Relaxed crystal structures

NdMg2Ni9 (R-3m), relaxed in r2SCAN:
{"group": "R-3m", "cell": {"a": 4.85, "c": 23.435}, "sites": [["Nd", "3a", 0, 0, 0], ["Mg", "6c", 0, 0, 0.1446], ["Ni", "3b", 0, 0, 0.5], ["Ni", "6c", 0, 0, 0.3337], ["Ni", "18h", 0.1653, 0.8347, 0.2485]]}

NdMg2Ni (Cmcm), relaxed in r2SCAN:
{"group": "Cmcm", "cell": {"a": 4.151, "b": 10.072, "c": 8.265}, "sites": [["Nd", "4c", 0, 0.44, 0.25], ["Ni", "4c", 0, 0.7286, 0.25], ["Mg", "8f", 0, 0.1541, 0.0551]]}
